Relaxed point defects in Rb2Hf3Te7 (P63/m)

Each is one defect in a periodic cell, named by the atoms that it adds and removes. Nearby atoms may have rearranged, and its site needn't be the most stable one. Unless it was free, the lattice is the bulk crystal's, which may come from another functional.

One interstitial Cu atom (CuHf12Rb8Te28), relaxed in r2SCAN+rVV10 with the lattice free:
49
Lattice="10.8643 0.0106 0.0018 5.423 -9.4163 -0.0013 -0.0029 -0.0047 -17.58" pbc="T T T"
Hf 4.618 -5.518 -17.564
Hf 7.823 -2.673 -17.569
Hf 3.768 -1.329 -17.569
Te 10.012 -8.477 -15.967
Te 13.112 -5.94 -15.967
Te 9.375 -4.515 -15.966
Te 6.202 -7.132 -15.91
Te 5.406 -3.173 -15.931
Te 1.569 -1.881 -15.922
Te 8.451 -0.5 -15.915
Rb 7.249 -4.977 -13.207
Rb 2.92 -3.872 -13.248
Rb 6.055 -0.685 -13.243
Rb 10.862 -0.008 -13.227
Te 1.698 -1.846 -10.556
Te 8.418 -0.437 -10.563
Te 6.215 -7.113 -10.531
Te 13.143 -5.901 -10.458
Te 9.406 -4.522 -10.46
Te 5.41 -3.127 -10.492
Te 10.093 -8.456 -10.436
Cu 10.402 -1.396 -9.338
Hf 4.652 -5.46 -8.85
Hf 7.846 -2.673 -8.873
Hf 8.418 -6.762 -8.806
Hf 11.699 -3.936 -8.78
Hf 3.898 -1.228 -8.751
Hf 12.482 -8.046 -8.683
Te 6.907 -4.932 -7.163
Te 3.17 -3.52 -7.154
Te 7.788 -8.943 -7.122
Te 14.75 -7.604 -7.134
Te 10.846 -6.247 -7.111
Te 6.298 -0.965 -7.124
Te 10.046 -2.371 -7.035
Rb 10.15 -8.796 -4.417
Rb 13.379 -5.652 -4.428
Rb 9.006 -4.509 -4.379
Rb 0.006 -0.006 -4.388
Te 7.794 -8.976 -1.712
Te 14.679 -7.604 -1.707
Te 10.844 -6.305 -1.709
Te 6.864 -4.958 -1.669
Te 3.125 -3.543 -1.677
Te 10.045 -2.331 -1.725
Te 6.228 -1.001 -1.677
Hf 12.474 -8.159 -0.07
Hf 8.422 -6.795 -0.069
Hf 11.62 -3.96 -0.074
